Relaxed structures: La2Mn3ZnGe4

One point defect at a time was put into La2Mn3ZnGe4: Ge-on-Mn antisite (site 3 of 3); Ge vacancy (next to 1 Ge and 4 Mn); La vacancy. The perfect cell has 30 atoms. Its lattice was held, and the atoms relaxed.

La2Mn3ZnGe4 (P-4m2), spin-polarized, relaxed in r2SCAN (doubtful):
{"group": "P-4m2", "cell": {"a": 4.246, "c": 10.981}, "sites": [["Ge", "2g", 0, 0.5, 0.1304], ["Ge", "2g", 0, 0.5, 0.3687], ["La", "2g", 0, 0.5, 0.7495], ["Mn", "1a", 0, 0, 0], ["Mn", "1b", 0.5, 0.5, 0], ["Mn", "1c", 0.5, 0.5, 0.5], ["Zn", "1d", 0, 0, 0.5]]}

A neutral Ge-on-Mn antisite (site 3 of 3) in La2Mn3ZnGe4 (P-4m2), 30-atom cell, spin-polarized, relaxed in PBEsol:
{"group": "C222", "cell": {"a": 5.769, "b": 17.307, "c": 10.813}, "sites": [["Ge", "2c", 0, 0.5, 0.5], ["Ge", "4k", 0.25, 0.25, 0.1217], ["Ge", "4k", 0.25, 0.25, 0.3642], ["Ge", "8l", 0.2375, 0.0888, 0.637], ["Ge", "8l", 0.2497, 0.0836, 0.8831], ["La", "4k", 0.25, 0.25, 0.7546], ["La", "8l", 0.2462, 0.4181, 0.2457], ["Mn", "2a", 0, 0, 0], ["Mn", "2b", 0, 0.5, 0], ["Mn", "4g", 0, 0.1678, 0], ["Mn", "4g", 0, 0.3324, 0], ["Mn", "4h", 0, 0.1685, 0.5], ["Zn", "2d", 0, 0, 0.5], ["Zn", "4h", 0, 0.3293, 0.5]]}

A neutral Ge-on-Mn antisite (site 3 of 3) in La2Mn3ZnGe4 (P-4m2), 30-atom cell, spin-polarized, relaxed in r2SCAN (doubtful):
{"group": "C222", "cell": {"a": 6.005, "b": 18.015, "c": 10.981}, "sites": [["Ge", "2c", 0, 0.5, 0.5], ["Ge", "4k", 0.25, 0.25, 0.1297], ["Ge", "4k", 0.25, 0.25, 0.3666], ["Ge", "8l", 0.2413, 0.0873, 0.6328], ["Ge", "8l", 0.2498, 0.4167, 0.871], ["La", "4k", 0.25, 0.25, 0.7504], ["La", "8l", 0.2481, 0.4172, 0.2507], ["Mn", "2a", 0, 0, 0], ["Mn", "2b", 0, 0.5, 0], ["Mn", "4g", 0, 0.1664, 0], ["Mn", "4g", 0, 0.3335, 0], ["Mn", "4h", 0, 0.1682, 0.5], ["Zn", "2d", 0, 0, 0.5], ["Zn", "4h", 0, 0.3294, 0.5]]}

A neutral Ge vacancy (next to 1 Ge and 4 Mn) in La2Mn3ZnGe4 (P-4m2), 30-atom cell, spin-polarized, relaxed in PBEsol:
29
Lattice="4.0794 4.0794 0 -4.0794 8.1588 0 0 0 10.8127" pbc="T T T"
Ge 2.04 4.079 1.277
Ge -2.028 8.138 1.305
Ge 2.028 8.179 1.305
La 0.003 6.12 2.649
La -0.003 10.197 2.649
La 0 2.04 2.653
Ge 2.04 4.079 3.95
Ge -2.037 8.154 3.959
Ge 2.037 8.164 3.959
Zn -0.001 0.023 5.416
Mn 2.026 2.043 5.407
Zn 0.001 4.057 5.416
Mn -2.04 6.119 5.411
Mn 2.054 6.116 5.407
Zn 0 8.159 5.412
Ge 0 2.04 6.911
Ge 0 6.117 6.858
Ge 0 10.201 6.858
La -2.031 4.067 8.157
La 2.04 4.079 8.162
La -2.048 8.171 8.157
Ge 0.012 6.093 9.535
Ge -0.012 10.225 9.535
Mn 0.023 0.114 10.776
Mn 1.968 2.02 10.802
Mn -0.023 3.965 10.776
Mn -2.04 6.119 10.809
Mn 2.112 6.139 10.802
Mn 0 8.159 10.801

A neutral Ge vacancy (next to 1 Ge and 4 Mn) in La2Mn3ZnGe4 (P-4m2), 30-atom cell, spin-polarized, relaxed in r2SCAN (doubtful):
29
Lattice="4.2463 4.2463 0 -4.2463 8.4926 0 0 0 10.9809" pbc="T T T"
Mn 2.038 2.125 0
Mn 2.209 6.367 0
Ge -2.125 4.249 1.451
Ge 2.123 4.246 1.451
Ge -2.121 8.49 1.451
La 0 2.123 2.768
La 0 6.372 2.758
La 0 10.613 2.758
Ge 2.123 4.246 4.049
Ge -2.124 4.25 4.05
Ge -2.123 8.489 4.05
Zn 0 0.05 5.496
Mn 2.087 2.126 5.49
Zn 0 4.197 5.496
Mn -2.123 6.369 5.484
Mn 2.159 6.367 5.49
Zn 0 8.493 5.484
Ge 0.004 6.361 6.902
Ge -0.004 10.624 6.902
Ge 0 2.123 7.029
La 2.123 4.246 8.173
La -2.113 8.483 8.19
La 2.113 8.502 8.19
Ge 0.048 6.319 9.537
Ge -0.048 10.666 9.537
Mn 0 8.493 10.949
Mn -0.002 0.097 10.972
Mn 0.002 4.149 10.972
Mn -2.123 6.369 10.955

A neutral La vacancy in La2Mn3ZnGe4 (P-4m2), 30-atom cell, spin-polarized, relaxed in PBEsol:
29
Lattice="4.0794 4.0794 0 -4.0794 8.1588 0 0 0 10.8127" pbc="T T T"
Mn 0.002 0.019 0.001
Mn -0.002 4.061 0.001
Mn -2.04 6.119 0.037
Mn 0 8.159 0.023
Ge -2.022 4.051 1.324
Ge 2.04 4.079 1.305
Ge -2.058 8.188 1.324
La 0.008 6.104 2.664
La -0.008 10.214 2.664
Ge 2.04 4.079 3.929
Ge 2.053 8.116 3.96
Ge -2.053 8.202 3.96
Mn 2.047 2.072 5.395
Zn 0.011 4.063 5.383
Zn 4.068 4.096 5.383
Mn -2.04 6.119 5.395
Mn 2.032 6.087 5.395
Zn 0 8.159 5.401
Ge 0 2.04 6.845
Ge -0.008 6.112 6.853
Ge 0.008 10.205 6.853
La 2.04 4.079 8.141
La -2.033 8.163 8.153
La 2.033 8.154 8.153
Ge 0 2.04 9.507
Ge -0.012 6.117 9.532
Ge 0.012 10.2 9.532
Mn 2.035 2.042 10.801
Mn 2.045 6.116 10.801

A neutral La vacancy in La2Mn3ZnGe4 (P-4m2), 30-atom cell, spin-polarized, relaxed in r2SCAN (doubtful):
29
Lattice="4.2463 4.2463 0 -4.2463 8.4926 0 0 0 10.9809" pbc="T T T"
Mn 2.121 2.131 0.035
Mn 0.004 4.242 0.041
Mn 4.242 4.251 0.041
Mn -2.123 6.369 0.014
Mn 2.125 6.362 0.035
Mn 0 8.493 0.009
Ge 2.123 4.246 1.473
Ge -2.112 8.49 1.469
Ge 2.112 8.495 1.469
La 0.037 6.337 2.771
La -0.037 10.649 2.771
Ge 2.123 4.246 4.042
Ge -2.111 8.493 4.048
Ge 2.111 8.493 4.048
Zn -0.007 0.067 5.424
Zn 0.007 4.179 5.424
Mn 2.083 2.129 5.465
Mn -2.123 6.369 5.484
Mn 2.163 6.364 5.465
Zn 0 8.493 5.484
Ge 0 2.123 6.942
Ge 0.006 6.348 6.911
Ge -0.006 10.637 6.911
La 2.123 4.246 8.228
La -2.125 8.499 8.215
La 2.125 8.487 8.215
Ge 0.001 6.367 9.527
Ge -0.001 10.619 9.527
Ge 0 2.123 9.578
